Relaxed structures: amorphous SiO2/HfO2 with an oxide layer of 75% B and 25% Ta

Each slab has the added oxide between SiO2 below and HfO2 above. Learned potentials melted, quenched and relaxed it. DFT then relaxed only its middle, for up to 12 steps.

A slab (B6Hf24O110Si24Ta2), relaxed in r2SCAN:
166
Lattice="10.5 0 0 0 10.5 0 0 0 29" pbc="T T F"
O 3.506 0.895 5.175
O 6.03 0.002 5.302
O 0.724 1.404 5.325
O 8.492 1.073 5.403
O 3.828 8.836 5.614
Si 4.524 10.298 5.838
Si 2.151 1.126 6.058
Si 7.138 0.727 6.248
Si 9.848 1.529 6.183
O 7.426 4.479 6.231
O 1.508 7.546 6.175
O 4.62 3.964 6.287
O 1.972 4.996 6.384
O 9.909 5.659 6.466
O 9.697 3.078 6.589
Si 2.565 8.672 6.658
O 6.497 2.115 6.819
Si 0.924 6.165 6.849
O 1.912 10.171 6.78
Si 6.124 3.7 6.89
Si 8.919 4.444 6.937
O 2.488 2.455 6.954
Si 3.104 3.962 6.955
O 7.571 10.186 7.432
O 4.598 0.019 7.476
O 9.974 0.565 7.496
O 3.237 8.404 8.133
Si 8.942 10.105 8.314
O 6.092 4.233 8.434
O 3.309 4.565 8.42
O 0.801 6.593 8.419
O 9.435 8.549 8.548
O 8.658 4.427 8.556
Si 4.135 9.627 8.761
Si 10.457 7.572 9.368
Si 7.354 4.198 9.451
O 5.332 8.995 9.639
O 3.276 0.108 9.755
O 8.659 0.105 9.813
O 1.171 4.025 9.975
Si 2.737 4.618 9.956
O 7.544 2.712 10.062
O 0.864 8.617 10.189
O 10 6.416 10.452
O 7.287 5.252 10.684
O 2.191 6.009 10.698
Si 0.674 5.335 10.879
O 3.814 4.052 11.026
Si 5.521 8.984 11.26
Si 8.364 10.159 11.335
Si 3.208 0.308 11.383
O 7.122 9.133 11.493
O 5.551 2.251 11.61
Si 7.131 2.314 11.561
Si 0.717 9.081 11.722
O 4.943 7.629 11.895
O 4.603 10.152 11.903
O 3.082 1.803 11.958
O 9.702 9.579 12.014
O 1.838 10.178 11.952
O 7.936 1.03 12.075
Si 4.199 2.946 12.166
O 0.281 4.763 12.329
Si 7.337 5.125 12.312
O 7.617 3.506 12.567
O 0.973 7.831 12.733
O 5.874 5.496 12.836
O 8.546 5.855 13.101
Si 4.938 6.744 13.246
O 4.346 3.436 13.698
Si 9.918 5.116 13.663
O 3.383 6.338 13.664
O 6.296 1.531 14.294
Ta 1.865 7.276 14.275
O 2.831 8.982 14.265
O 9.43 3.774 14.426
O 5.58 7.419 14.529
O 6.244 9.628 14.513
B 6.814 0.321 14.579
O 0.406 6.027 14.589
Ta 7.855 2.719 14.849
O 8.189 0.525 14.867
B 5.071 3.515 14.897
O 6.441 3.928 14.883
B 5.563 8.639 15.184
B 2.224 9.43 15.416
O 10.287 0.355 15.693
B 9.079 10.238 15.698
O 2.11 0.212 15.793
O 1.566 8.315 16.02
O 4.558 3.333 16.114
B 0.954 0.869 16.197
O 4.917 8.811 16.327
O 8.648 9.127 16.269
O 8.166 2.594 16.611
O 1.014 1.98 16.948
O 10.171 7.153 18.022
Hf 4.83 3.543 18.115
O 3.011 4.616 18.079
O 6.639 4.677 18.088
O 3.189 7.28 18.113
O 6.655 7.377 18.081
Hf 8.434 8.456 18.237
O 10.287 9.718 18.212
O 3.04 9.755 18.212
O 6.739 9.856 18.174
O 10.105 4.181 18.302
Hf 4.898 8.561 18.309
Hf 1.522 3.245 18.443
Hf 1.4 8.329 18.358
Hf 8.162 3.363 18.502
O 3.469 2.171 18.725
O 6.259 2.239 18.808
O 8.639 1.667 19.458
Hf 10.138 5.828 19.623
Hf 3.006 0.506 19.697
Hf 6.799 0.537 19.683
O 1.207 1.708 19.722
Hf 3.168 5.937 19.67
Hf 6.622 6.028 19.653
Hf 10.182 0.405 19.754
O 8.438 7.004 19.824
O 1.367 6.989 19.887
O 4.907 7.157 19.923
O 4.85 4.559 20.042
O 8.428 9.688 20.134
O 4.904 10.066 20.055
O 1.435 4.476 20.158
O 8.317 4.511 20.177
O 1.409 9.661 20.188
O 3.144 0.412 21.82
O 6.647 0.413 21.821
O 10.149 0.414 21.816
O 3.135 5.663 21.812
O 6.64 5.662 21.808
O 10.15 5.662 21.812
O 3.147 3.136 22.012
O 6.651 3.137 22.009
O 10.149 3.136 22.014
O 3.143 8.387 22.013
O 6.644 8.386 22.004
O 10.143 8.388 22.007
Hf 1.397 4.254 22.3
Hf 4.897 4.252 22.294
Hf 8.4 4.251 22.296
Hf 1.393 9.504 22.3
Hf 4.894 9.504 22.303
Hf 8.395 9.504 22.299
Hf 3.148 1.667 23.403
Hf 6.65 1.669 23.403
Hf 10.149 1.665 23.404
Hf 3.14 6.914 23.397
Hf 6.642 6.917 23.392
Hf 10.143 6.918 23.397
O 1.396 0.373 23.775
O 4.897 0.374 23.776
O 8.402 0.374 23.773
O 1.4 2.816 23.83
O 4.901 2.816 23.823
O 8.398 2.817 23.83
O 1.394 5.624 23.774
O 4.89 5.623 23.762
O 8.394 5.626 23.764
O 1.389 8.067 23.827
O 4.895 8.064 23.825
O 8.39 8.066 23.824

A slab (B6Hf24O110Si24Ta2), relaxed in r2SCAN:
166
Lattice="10.5 0 0 0 10.5 0 0 0 29" pbc="T T F"
O 4.682 3.587 5.304
O 3.889 1.062 5.388
O 7.399 4.626 5.416
O 5.248 6.187 5.381
O 4.439 8.883 5.478
O 2.062 2.992 5.741
O 0.279 1.008 5.82
Si 5.783 4.693 5.799
Si 3.622 2.554 6.027
O 9.86 3.636 5.992
O 9.553 6.292 6.15
O 8.658 9.953 6.077
Si 5.192 7.603 6.176
Si 4.602 10.347 6.185
Si 0.587 2.57 6.312
Si 8.778 4.847 6.316
O 6.201 0.14 6.353
O 6.732 8.081 6.453
O 0.325 8.695 6.587
Si 10.162 10.208 6.618
Si 7.301 9.563 6.855
Si 10.303 7.266 7.241
O 5.727 4.439 7.392
O 4.367 7.405 7.546
O 3.867 2.398 7.647
O 4.069 10.345 7.73
O 0.714 2.523 7.928
O 8.222 4.952 7.863
O 1.017 6.368 7.857
O 10.142 0.188 8.172
Si 6.739 4.906 8.549
O 9.318 7.638 8.486
O 7.586 9.566 8.458
Si 4.22 1.172 8.672
Si 10.347 1.604 8.939
Si 4.479 6.776 9.02
O 8.895 2.256 9.228
O 5.939 6.112 9.171
O 3.17 5.863 9.311
O 5.663 1.182 9.398
Si 1.579 6.24 9.407
Si 8.468 8.632 9.438
O 6.801 3.8 9.71
O 3.134 1.253 9.854
O 1.558 7.697 10.138
O 4.745 7.91 10.188
O 0.605 1.475 10.328
O 0.732 5.194 10.34
O 7.493 7.726 10.35
Si 8.003 2.976 10.374
O 9.358 9.58 10.409
Si 6.042 0.878 10.964
Si 6.109 8.207 11.062
O 8.91 4.078 11.151
O 6.299 9.81 11.19
O 7.314 1.826 11.312
O 2.981 9.661 11.317
Si 3.256 0.744 11.389
Si 1.969 8.438 11.514
Si 10.377 4.596 11.612
O 4.732 1.178 11.89
Si 0.654 1.715 11.924
Si 9.718 9.694 11.98
O 0.54 3.275 12.267
O 0.613 8.904 12.257
O 2.15 1.339 12.392
O 9.989 0.725 12.48
O 2.804 7.428 12.483
O 6 7.456 12.503
O 8.507 8.912 12.713
O 10.32 5.676 12.815
B 3.042 7.509 13.802
O 6.121 4.86 13.876
B 8.725 8.261 13.888
O 8.393 6.889 14.01
Si 9.657 5.772 14.317
Ta 6.074 6.713 14.262
O 4.065 6.744 14.379
O 2.198 8.021 14.748
O 8.954 4.42 14.786
O 9.399 8.871 14.843
O 6.4 8.456 15.078
O 2.508 4.253 15.152
Hf 7.103 3.961 15.357
O 0.261 6.318 15.387
O 7.176 2.027 15.46
O 1.036 0.283 15.85
Hf 2.423 6.233 15.937
Hf 0.531 8.947 15.886
B 2.145 3.384 15.997
O 6.865 5.984 16.027
B 6.664 8.929 16.34
O 7.351 10.039 16.662
O 1.861 2.599 16.941
O 3.971 6.396 17.038
O 6.245 3.561 17.249
Hf 7.13 1.413 17.323
O 1.554 7.678 17.319
O 6.191 8.166 17.405
O 10.052 9.695 17.53
O 1.737 5.101 17.585
Hf 0.553 0.946 17.733
O 9.162 1.868 17.667
O 9.265 7.368 17.672
O 9.241 4.9 17.852
O 5.235 0.459 18.012
Hf 7.493 6.308 18.009
O 2.619 0.144 18.073
Ta 0.252 6.202 18.231
B 4.5 6.694 18.237
B 3.923 0.747 18.636
O 5.578 5.934 18.629
O 3.779 2.163 18.978
O 4.047 7.769 19
Hf 9.094 3.329 19.21
Hf 2.24 3.597 19.164
Hf 5.707 3.854 19.181
Hf 9.226 8.873 19.221
Hf 2.242 8.957 19.225
Hf 5.894 9.211 19.173
O 7.256 2.422 19.267
O 0.557 2.453 19.253
O 7.509 7.736 19.467
O 0.489 7.604 19.555
O 7.603 10.232 19.602
O 3.837 4.689 19.71
O 7.519 4.89 19.653
O 0.491 4.977 19.722
O 0.547 10.203 19.677
O 4.015 10.21 19.784
O 2.24 3.758 21.341
O 5.739 3.758 21.341
O 9.235 3.76 21.344
O 2.25 9.008 21.337
O 5.751 9.008 21.342
O 9.245 9.01 21.338
O 2.243 1.038 21.531
O 5.744 1.036 21.538
O 9.243 1.04 21.535
O 2.244 6.287 21.535
O 5.746 6.287 21.537
O 9.245 6.288 21.536
Hf 0.493 5.174 21.824
Hf 3.994 5.174 21.822
Hf 7.493 5.173 21.825
Hf 0.493 10.425 21.817
Hf 3.993 10.424 21.821
Hf 7.494 10.423 21.824
Hf 2.24 2.509 22.924
Hf 5.74 2.511 22.927
Hf 9.24 2.51 22.928
Hf 2.247 7.761 22.923
Hf 5.748 7.761 22.928
Hf 9.247 7.761 22.925
O 0.492 1.362 23.348
O 3.988 1.366 23.347
O 0.486 3.805 23.298
O 3.989 3.808 23.299
O 7.484 3.805 23.302
O 3.996 6.617 23.347
O 0.496 9.057 23.29
O 3.998 9.059 23.299
O 7.499 9.057 23.3
O 7.492 1.363 23.352
O 0.497 6.615 23.351
O 7.498 6.613 23.352

A slab (B6Hf24O110Si24Ta2), relaxed in r2SCAN:
166
Lattice="10.5 0 0 0 10.5 0 0 0 29" pbc="T T F"
O 6.337 0.711 5.341
O 6.951 3.549 5.271
O 4.456 2.57 5.642
O 8.089 6.135 5.597
O 9.718 8.455 5.654
Si 6.037 2.273 5.783
O 7.079 8.586 5.823
O 1.895 8.942 5.805
O 0.237 0.528 5.948
Si 7.242 4.876 6.243
Si 8.378 7.651 6.189
Si 0.393 9.435 6.247
O 2.039 2.406 6.278
O 3.613 6.975 6.333
O 4.548 9.423 6.313
Si 6.135 9.835 6.262
O 5.799 5.492 6.637
Si 3.227 8.515 6.66
O 9.952 2.892 6.769
Si 0.662 1.818 6.854
Si 3.451 2.865 6.897
O 3.433 4.455 7.179
Si 4.321 5.8 7.203
O 6.229 2.314 7.38
O 8.01 4.345 7.588
O 8.595 7.397 7.776
O 6.647 10.227 7.76
O 0.296 9.447 7.86
Si 8.977 3.139 8.052
O 2.76 8.645 8.234
O 3.767 2.085 8.315
Si 6.831 1.205 8.381
O 0.946 1.65 8.465
O 8.358 1.677 8.483
O 4.397 6.359 8.7
Si 1.286 8.733 8.922
O 0.512 7.299 9.098
Si 9.341 7.472 9.268
O 9.913 3.5 9.368
Si 0.658 2.523 9.786
O 6.216 1.115 9.857
Si 3.483 2.485 9.888
O 8.782 8.877 9.944
O 2.07 3.311 10.018
Si 4.7 6.32 10.26
O 1.317 9.551 10.285
O 9.056 6.368 10.448
O 6.046 5.421 10.495
O 4.68 3.292 10.598
B 7.192 1.587 10.719
O 3.296 1.164 10.773
O 7.295 2.946 10.849
O 3.366 5.665 10.881
O 5.047 7.786 10.852
O 0.394 1.489 11.007
Si 6.041 3.945 11.146
O 8.03 0.722 11.297
Si 8.446 9.639 11.357
Si 0.745 10.463 11.498
O 0.787 5.599 11.705
Si 9.722 6.013 11.91
Si 2.342 5.57 12.142
Si 5.535 8.719 12.079
O 7.15 8.915 12.062
O 9.889 9.81 12.093
O 4.727 10.093 12.105
Si 3.45 0.561 12.268
O 8.806 4.846 12.595
O 1.962 10.452 12.58
O 6.216 4.147 12.745
O 2.881 6.911 12.934
O 9.699 7.278 12.924
O 2.625 4.241 13.006
O 3.767 1.562 13.499
O 5.016 7.98 13.471
Si 7.616 4.302 13.555
B 4.017 6.988 13.648
B 10.412 7.453 14.109
O 8.161 2.892 14.241
Hf 2.678 2.996 14.487
O 4.381 6.182 14.656
O 0.614 6.432 14.717
O 0.75 2.677 14.773
O 7.209 5.308 14.785
O 10.496 8.64 14.791
O 5.221 3.138 15.052
O 5.655 10.187 15.072
Ta 9.557 2.909 15.552
O 2.922 8.161 15.618
Ta 5.114 1.359 15.692
Hf 4.817 8.426 15.818
O 3.091 4.237 15.982
O 9.219 4.629 16.033
Hf 5.151 4.998 15.998
O 3.296 1.341 16.131
B 7.97 5.446 16.07
Hf 1.095 7.733 16.199
O 8.366 6.815 16.286
O 5.633 7.011 16.92
O 7.018 4.871 17.035
O 9.262 1.981 17.093
O 5.904 1.692 17.323
B 8.821 7.228 17.486
O 4.401 9.522 17.455
O 1.183 5.908 17.557
O 9.861 8.143 17.589
O 1.538 9.6 17.609
O 1.314 2.509 17.69
Hf 2.517 4.287 17.927
O 4.475 5.068 17.994
Hf 2.721 0.761 18.093
O 7.36 9.597 18.117
O 3.591 2.701 18.627
Hf 6.309 5.855 18.716
O 8.486 6.553 18.656
B 7.866 0.068 18.879
Hf 10.276 2.302 18.973
O 9.176 0.358 19.135
O 9.429 4.017 19.112
Hf 0.24 9.335 19.093
Hf 5.541 9.447 19.076
Hf 5.395 2.339 19.212
Hf 10.451 5.743 19.205
O 4.216 0.507 19.449
O 1.255 0.653 19.613
O 6.819 0.701 19.646
O 6.431 4.039 19.646
O 1.418 4.309 19.671
O 0.976 7.599 19.712
O 6.177 7.633 19.659
O 0.052 2.372 21.305
O 5.301 2.373 21.312
O 0.052 5.873 21.307
O 5.301 5.872 21.313
O 0.053 9.372 21.307
O 5.303 9.371 21.312
O 2.579 2.367 21.507
O 7.827 2.367 21.508
O 2.58 5.868 21.506
O 7.828 5.868 21.507
O 2.581 9.368 21.504
O 7.83 9.367 21.508
Hf 1.468 0.617 21.791
Hf 6.717 0.616 21.797
Hf 1.467 4.117 21.79
Hf 6.716 4.118 21.796
Hf 1.467 7.617 21.79
Hf 6.716 7.617 21.796
Hf 4.052 2.366 22.897
Hf 9.305 2.367 22.891
Hf 4.051 5.867 22.896
Hf 9.304 5.867 22.892
Hf 4.052 9.366 22.895
Hf 9.305 9.365 22.894
O 0.099 0.621 23.264
O 2.907 0.617 23.319
O 5.348 0.619 23.268
O 8.159 0.617 23.319
O 0.099 4.119 23.262
O 2.907 4.118 23.318
O 5.348 4.119 23.27
O 8.159 4.118 23.318
O 0.1 7.62 23.264
O 2.906 7.617 23.317
O 5.348 7.62 23.27
O 8.159 7.616 23.321

A slab (B6Hf24O110Si24Ta2), relaxed in r2SCAN:
166
Lattice="10.5 0 0 0 10.5 0 0 0 29" pbc="T T F"
O 7.549 8.555 5.228
O 9.002 6.321 5.409
O 10.416 8.448 5.364
O 5.518 10.246 5.572
O 6.22 2.295 5.759
Si 8.935 7.883 5.769
O 3.552 1.296 5.869
O 8.865 1.651 5.952
O 2.024 6.709 6.021
O 2.268 9.375 5.981
O 0.997 1.225 6.098
Si 5.123 1.172 6.25
O 8.237 4.099 6.219
O 0.493 4.634 6.168
Si 1.264 8.144 6.268
Si 6.49 9.203 6.307
Si 9.44 5.14 6.437
Si 2.34 0.419 6.503
Si 7.66 2.62 6.471
Si 10.136 1.412 6.923
Si 1.809 5.321 6.888
O 3.163 4.462 7.19
O 5.609 8.139 7.162
O 8.773 8.165 7.377
O 7.305 10.165 7.355
O 9.89 0.076 7.801
O 0.75 8.021 7.817
O 5.156 1.197 7.887
O 9.471 5.821 7.915
O 10.246 2.674 7.951
O 2.434 0.303 8.113
O 7.465 2.416 8.075
Si 8.641 9.618 8.079
O 1.423 5.681 8.441
O 5.323 3.706 8.588
Si 4.047 4.688 8.582
O 4.529 6.225 8.594
Si 0.167 6.698 8.614
Si 5.025 7.752 8.638
Si 6.013 2.256 8.784
O 3.753 8.69 9.055
Si 2.874 9.978 9.425
Si 10.089 3.102 9.573
O 8.525 9.252 9.643
O 6.21 7.88 9.658
O 9.193 4.432 10.017
O 3.295 4.505 9.991
O 6.309 1.638 10.242
O 10.373 6.803 10.183
O 3.814 0.438 10.313
O 9.434 1.819 10.322
O 1.056 3.279 10.27
O 1.58 9.638 10.36
Si 7.431 8.41 10.521
Si 9.229 5.862 10.889
Si 2.377 3.768 11.072
O 8.047 6.993 11.061
O 6.777 9.608 11.404
Si 6.532 0.704 11.569
O 3.283 2.584 11.679
Si 3.686 1.049 11.799
Si 9.397 1.452 11.904
Si 1.261 9.892 11.939
O 10.347 0.156 12.156
O 7.858 1.216 12.336
O 5.171 0.916 12.442
O 2.066 4.618 12.433
O 9.54 5.352 12.373
O 2.472 0.293 12.568
O 3.586 8.139 12.612
O 1.235 8.466 12.749
O 9.9 2.717 12.778
B 2.358 7.799 13.145
O 5.865 7.884 13.203
Si 9.506 4.139 13.442
B 4.67 8.548 13.351
O 7.169 6.179 14.149
O 2.324 6.819 14.125
O 8.116 4.052 14.248
B 6.13 7.045 14.258
O 4.494 9.53 14.283
Ta 2.026 4.598 14.37
O 0.156 4.506 14.515
B 7.479 5.081 14.915
O 2.426 2.929 15.036
O 4.014 4.886 15.091
O 5.289 7.108 15.322
O 4.773 1.468 15.767
Hf 3.46 6.839 15.906
Ta 4.3 10.16 16.071
Hf 4.131 3.262 16.236
O 7.197 4.974 16.225
O 1.873 5.447 16.235
O 2.774 8.803 16.255
O 5.648 9.308 16.866
O 3.337 0.284 17.804
O 2.871 3.398 17.846
O 5.372 3.777 17.849
O 8.689 9.688 17.82
O 3.146 6.855 17.918
O 0.732 0.079 17.994
O 5.759 6.915 18.121
O 0.624 7.159 18.123
Hf 6.954 5.212 18.162
Hf 1.664 5.337 18.245
Hf 1.788 8.85 18.152
O 0.365 3.573 18.363
O 8.209 6.869 18.364
Hf 7.093 8.697 18.395
Hf 1.622 1.797 18.575
O 6.246 0.212 18.748
O 8.572 4.251 18.933
B 9.886 4.242 19.12
B 6.829 1.255 19.422
Hf 9.545 10.487 19.479
Hf 4.379 0.01 19.621
O 8.124 1.431 19.587
Hf 4.299 3.574 19.61
Hf 4.418 6.979 19.584
Hf 9.664 7.3 19.636
O 3.183 8.822 19.574
O 3.054 5.205 19.76
O 0.067 5.309 19.829
O 3.205 1.774 19.864
O 5.692 5.207 20.033
O 5.619 8.686 20.044
O 0.473 8.859 19.983
O 0.456 1.54 20.082
O 5.787 1.97 20.064
O 8.35 8.823 20.095
O 4.501 0.019 21.728
O 9.752 0.017 21.72
O 4.496 3.522 21.73
O 9.748 3.525 21.72
O 4.498 7.019 21.73
O 9.749 7.018 21.72
O 1.779 0.014 21.919
O 7.026 0.016 21.921
O 1.776 3.513 21.922
O 7.023 3.518 21.925
O 1.776 7.013 21.924
O 7.025 7.016 21.926
Hf 0.666 1.763 22.204
Hf 5.913 1.766 22.214
Hf 0.663 5.264 22.207
Hf 5.911 5.268 22.215
Hf 0.666 8.763 22.205
Hf 5.914 8.767 22.213
Hf 3.248 0.013 23.311
Hf 8.502 0.015 23.306
Hf 3.247 3.513 23.314
Hf 8.501 3.517 23.308
Hf 3.248 7.013 23.314
Hf 8.502 7.015 23.309
O 2.102 1.761 23.735
O 4.544 1.766 23.685
O 7.357 1.766 23.735
O 9.796 1.769 23.674
O 2.101 5.261 23.737
O 4.542 5.268 23.688
O 7.354 5.266 23.738
O 9.795 5.269 23.681
O 2.102 8.765 23.736
O 4.544 8.765 23.685
O 7.356 8.768 23.736
O 9.796 8.765 23.676

A slab (B6Hf24O110Si24Ta2), relaxed in r2SCAN:
166
Lattice="10.5 0 0 0 10.5 0 0 0 29" pbc="T T F"
O 6.747 2.186 5.445
O 5.884 4.93 5.359
O 7.482 9.965 5.511
O 4.007 6.961 5.644
O 6.456 7.503 5.657
O 4.28 2.982 5.808
O 2.395 1.121 5.927
O 2.08 8.963 5.851
Si 5.82 3.424 6.015
O 1.711 3.65 6.011
O 1.597 6.34 5.981
Si 5.43 6.338 6.087
Si 7.099 0.85 6.312
Si 2.645 7.499 6.333
Si 7.484 8.54 6.323
Si 2.865 2.581 6.448
O 9.919 5.189 6.431
O 8.898 7.745 6.37
Si 1.023 4.974 6.622
Si 1.762 10.338 6.682
O 0.201 0.15 7.011
O 5.765 0.5 7.211
O 8.332 1.097 7.331
Si 9.241 6.435 7.26
O 6.34 3.605 7.556
O 5.428 6.012 7.702
O 2.886 7.628 7.938
O 7.07 8.876 7.871
O 3.097 2.569 8.047
O 7.943 5.783 7.951
Si 9.657 0.679 8.142
O 2.472 10.2 8.126
O 1.308 4.886 8.224
Si 6.574 5.019 8.338
O 10.321 6.966 8.381
Si 6.027 9.979 8.462
O 10.076 2.051 8.936
Si 2.452 3.874 8.937
Si 3.154 8.936 8.86
O 4.735 9.194 8.99
O 9.28 9.984 9.149
O 3.673 4.732 9.546
O 6.343 0.462 9.724
O 6.345 4.879 9.896
Si 10.308 6.688 10.032
O 1.639 3.186 10.131
Si 0.516 2.081 10.312
O 4.996 2.682 10.263
O 9.336 5.363 10.34
O 2.525 8.983 10.37
Si 4.951 4.279 10.459
Si 8.892 9.349 10.589
O 7.42 8.651 10.722
Si 5.349 1.221 10.784
O 9.871 8.079 10.755
O 1.236 0.738 10.864
O 1.163 6.318 10.866
O 3.965 0.494 11.129
O 9.926 2.731 11.38
Si 2.51 10.293 11.356
O 8.945 0.133 11.592
Si 9.302 4.372 11.629
B 6.568 8.442 11.744
O 5.404 7.666 11.766
O 4.886 4.751 11.971
O 6.343 1.388 12.063
O 7.917 3.705 12.098
Ta 8.15 1.758 12.271
O 2.326 4.471 12.343
Si 1.255 5.674 12.372
O 10.31 4.988 12.708
O 2.386 9.99 12.941
B 5.257 8.355 12.983
O 6.441 9.124 12.968
Si 3.766 4.454 13.085
O 7.881 6.54 13.385
O 1.677 6.633 13.601
O 4.01 3.013 13.706
O 4.224 8.38 13.835
O 8.338 1.572 14.021
O 3.754 5.598 14.22
Si 3.336 9.688 14.275
O 4.398 0.396 14.508
B 2.555 6.184 14.598
B 7.862 6.335 14.606
Hf 4.029 2.088 15.411
O 2.549 9.531 15.664
O 6.011 2.761 15.812
Hf 7.507 1.185 15.862
O 7.815 6.083 15.86
O 2.232 6.208 15.886
O 2.265 2.568 16.09
O 8.151 9.899 16.054
O 8.859 2.261 16.666
B 5.686 3.684 16.783
O 4.363 3.75 17.158
O 3.869 1.025 17.444
O 6.553 0.652 17.625
O 6.529 4.396 17.578
O 9.286 4.417 17.628
O 3.773 7.884 17.612
B 9.085 3.059 17.709
O 8.999 7.749 17.747
Hf 2.615 9.59 17.697
Hf 2.469 6.333 17.822
O 6.462 7.705 17.769
O 1.247 7.987 17.792
O 1.337 0.876 17.85
Hf 7.871 6.072 17.94
Hf 7.677 9.328 17.882
Ta 2.473 2.501 17.987
O 1.692 4.328 17.993
O 9.374 2.551 18.96
O 9.223 9.817 19.126
Hf 5.244 0.878 19.173
O 4.025 5.928 19.151
Hf 5.077 7.822 19.202
Hf 10.371 7.904 19.24
Hf 5.245 4.264 19.294
Hf 0.081 4.478 19.294
O 4.002 9.689 19.256
Hf 0.015 0.803 19.353
O 3.875 2.627 19.379
O 9.29 6.06 19.5
O 1.255 2.581 19.729
O 6.402 2.585 19.748
O 6.55 5.983 19.684
O 1.273 6.196 19.667
O 1.227 9.614 19.74
O 6.484 9.559 19.691
O 0.094 0.854 21.369
O 5.345 0.852 21.371
O 0.09 4.342 21.379
O 5.341 4.341 21.373
O 0.092 7.84 21.368
O 5.343 7.842 21.366
O 2.618 0.845 21.56
O 7.869 0.848 21.567
O 2.615 4.341 21.573
O 7.866 4.345 21.576
O 2.614 7.838 21.557
O 7.866 7.846 21.564
Hf 1.503 9.592 21.846
Hf 1.499 2.592 21.859
Hf 6.75 2.596 21.861
Hf 1.498 6.089 21.858
Hf 6.75 6.094 21.855
Hf 6.753 9.596 21.854
Hf 4.083 7.839 22.945
Hf 4.084 0.842 22.95
Hf 9.338 0.846 22.954
Hf 4.086 4.34 22.956
Hf 9.334 4.344 22.962
Hf 9.335 7.845 22.951
O 0.126 2.591 23.333
O 5.374 2.594 23.33
O 0.125 6.096 23.33
O 5.374 6.093 23.322
O 0.126 9.596 23.313
O 5.374 9.593 23.318
O 2.935 2.587 23.385
O 8.187 2.594 23.389
O 2.936 6.095 23.382
O 8.185 6.1 23.384
O 2.936 9.59 23.371
O 8.187 9.595 23.382
